Relaxed structures: Fm-3m Ir(111) on Fm-3m Cs2ZrCl6(111)

7 cells of Ir(111) on 1 of Cs2ZrCl6(111), with [3-1-2] along [10-1]; the film is strained by +1.8% and +1.8% in the plane and −0.7% along its normal. The learned potential PET-MAD placed the film on the substrate, for up to three pairs of terminations. DFT then relaxed up to 6 Å on each side of the interface, with the rest of the substrate held and the rest of the film rigid, and the same atoms of each slab alone.

The interface (Cl24Cs8Ir42Zr4), relaxed in r2SCAN+rVV10:
78
Lattice="7.2954 0 0 -3.6477 6.318 0 0 0 48" pbc="T T F"
Cl 1.757 1.02 6.629
Cl 5.531 1.021 6.632
Cl 3.645 4.29 6.626
Cs 0.005 4.214 6.68
Zr -0.002 0.004 8.022
Cl -0.002 2.005 9.489
Cl -1.916 5.317 9.484
Cl 1.91 5.316 9.484
Cs 3.65 2.111 9.589
Cs 0 0 12.572
Cl 3.648 0.086 12.632
Cl 1.898 3.116 12.632
Cl 5.397 3.116 12.632
Zr 3.648 2.106 14.061
Cl 1.898 1.096 15.49
Cl 5.397 1.096 15.49
Cl 3.648 4.127 15.49
Cs 0 4.212 15.55
Cs 3.648 2.106 18.528
Cl 0 2.192 18.589
Cl -1.75 5.222 18.589
Cl 1.75 5.222 18.589
Zr 0 4.212 20.018
Cl -1.75 3.202 21.446
Cl 1.75 3.202 21.446
Cl 0 6.232 21.446
Cs 0 0 21.507
Cl 5.572 0.987 24.541
Cl 1.743 1.07 24.516
Cs 0.03 4.242 24.483
Cl 3.71 4.355 24.54
Zr 0.047 0.043 26.012
Cs 3.69 2.148 27.182
Cl -0.033 2.072 27.414
Cl -1.799 5.425 27.408
Cl 2.017 5.291 27.479
Ir 4.176 0.72 30.532
Ir -0.516 1.634 30.496
Ir 2.094 2.523 30.53
Ir 4.7 3.426 30.53
Ir 0.009 4.329 30.531
Ir 2.61 5.225 30.487
Ir -2.061 6.136 30.499
Ir 0.005 0.117 32.633
Ir 2.606 1.016 32.66
Ir 5.228 1.922 32.658
Ir 0.525 2.827 32.665
Ir 3.13 3.741 32.656
Ir -1.556 4.634 32.666
Ir 1.051 5.533 32.664
Ir 5.745 0.422 34.834
Ir 1.051 1.323 34.834
Ir 3.658 2.228 34.829
Ir -1.032 3.13 34.84
Ir 1.575 4.032 34.839
Ir 4.179 4.937 34.834
Ir -0.511 5.84 34.839
Ir 4.176 0.719 37.047
Ir -0.514 1.622 37.047
Ir 2.092 2.525 37.047
Ir 4.697 3.427 37.047
Ir 0.008 4.33 37.047
Ir 2.613 5.232 37.047
Ir -2.077 6.135 37.047
Ir 0.009 0.119 39.233
Ir 2.615 1.022 39.233
Ir 5.22 1.924 39.233
Ir 0.53 2.827 39.233
Ir 3.136 3.729 39.233
Ir -1.554 4.632 39.233
Ir 1.051 5.534 39.233
Ir 5.742 0.418 41.369
Ir 1.052 1.321 41.369
Ir 3.657 2.224 41.369
Ir -1.033 3.126 41.369
Ir 1.573 4.029 41.369
Ir 4.178 4.931 41.369
Ir -0.512 5.834 41.369

The strained slab of Fm-3m Ir(111) alone (Ir42), relaxed in r2SCAN+rVV10:
42
Lattice="7.2954 0 0 -3.6477 6.318 0 0 0 24" pbc="T T F"
Ir 4.183 0.732 6.579
Ir -0.507 1.635 6.579
Ir 2.098 2.538 6.579
Ir 4.704 3.44 6.579
Ir 0.014 4.343 6.579
Ir 2.619 5.245 6.579
Ir -2.071 6.148 6.579
Ir 0.01 0.132 8.719
Ir 2.616 1.035 8.719
Ir 5.221 1.937 8.719
Ir 0.531 2.84 8.719
Ir 3.137 3.743 8.719
Ir -1.553 4.645 8.719
Ir 1.052 5.548 8.719
Ir 5.745 0.437 10.903
Ir 1.055 1.339 10.903
Ir 3.661 2.242 10.903
Ir -1.029 3.145 10.903
Ir 1.576 4.047 10.903
Ir 4.182 4.95 10.903
Ir -0.508 5.852 10.903
Ir 4.178 0.733 13.112
Ir -0.512 1.635 13.112
Ir 2.094 2.538 13.112
Ir 4.699 3.44 13.112
Ir 0.009 4.343 13.112
Ir 2.615 5.245 13.112
Ir -2.075 6.148 13.112
Ir 0.011 0.132 15.298
Ir 2.617 1.035 15.298
Ir 5.222 1.937 15.298
Ir 0.532 2.84 15.298
Ir 3.138 3.742 15.298
Ir -1.552 4.645 15.298
Ir 1.053 5.547 15.298
Ir 5.744 0.431 17.434
Ir 1.054 1.334 17.434
Ir 3.659 2.236 17.434
Ir -1.031 3.139 17.434
Ir 1.575 4.042 17.434
Ir 4.18 4.944 17.434
Ir -0.51 5.847 17.434
